Relaxed surfaces of PtCo2TlO6 (Cmcm)

Miller indices refer to the conventional cell with roughly a = 8.8 Å, b = 5.1 Å, c = 12.8 Å. A slab's termination, or an adsorbate's site, needn't be the most stable one. Unless it was free, the lattice is the bulk crystal's, which may come from another functional.

A (001) slab (8 Co, 24 O, 4 Pt and 4 Tl atoms), relaxed in r2SCAN:
40
Lattice="5.0374 0 0 0 8.7172 0 0 0 27.3629" pbc="T T F"
Tl 3.317 0 7.517
O 1.753 0 9.491
O 4.143 1.493 9.474
O 1.65 2.83 9.498
O 4.286 4.359 9.485
O 1.65 5.888 9.498
O 4.143 7.224 9.474
Co 0.008 2.911 10.419
Pt 2.53 4.359 10.418
Co 0.008 5.806 10.419
Pt 5.034 0 10.468
Co 2.513 1.464 10.465
Co 2.513 7.254 10.465
O 3.283 0 11.415
O 0.877 1.522 11.411
O 3.411 2.849 11.391
O 0.766 4.359 11.374
O 3.411 5.868 11.391
O 0.877 7.195 11.411
Tl 1.704 0 13.707
Tl 4.211 4.359 13.656
O 0.762 4.359 15.948
O 3.283 0 15.989
O 0.891 1.509 15.972
O 3.395 2.836 15.953
O 3.395 5.881 15.953
O 0.891 7.208 15.972
Pt 0.01 0 16.945
Co 2.525 1.448 16.944
Co 5.03 2.895 16.898
Pt 2.514 4.359 16.896
Co 5.03 5.822 16.898
Co 2.525 7.269 16.944
O 1.766 0 17.878
O 4.167 1.529 17.866
O 1.623 2.865 17.889
O 4.27 4.359 17.872
O 1.623 5.852 17.889
O 4.167 7.188 17.866
Tl 0.796 4.359 19.846

A (001) slab (4 Co, 12 O, 2 Pt and 2 Tl atoms, net moment 1 μB), relaxed in r2SCAN with the first 7 atoms held:
20
Lattice="5.034 0 0 -2.5137 4.3615 0 0 0 25.0795" pbc="T T F"
Tl 1.671 2.891 11.398
O 0.879 1.521 13.683
O 3.391 2.84 13.681
O 0.767 4.356 13.681
Pt 0 0 14.639
Co 2.52 1.453 14.639
Co 0.001 2.909 14.639
O 1.755 0 7.242
O -0.876 1.521 7.242
O 1.643 2.843 7.239
Co 2.52 1.454 8.151
Co 0.001 2.909 8.151
Pt 2.52 4.361 8.165
O 0.88 1.523 9.124
O 3.39 2.837 9.129
O 0.765 4.354 9.129
O 1.745 0.02 15.639
O -0.854 1.522 15.639
O 1.64 2.839 15.629
Tl 0.844 1.461 17.52
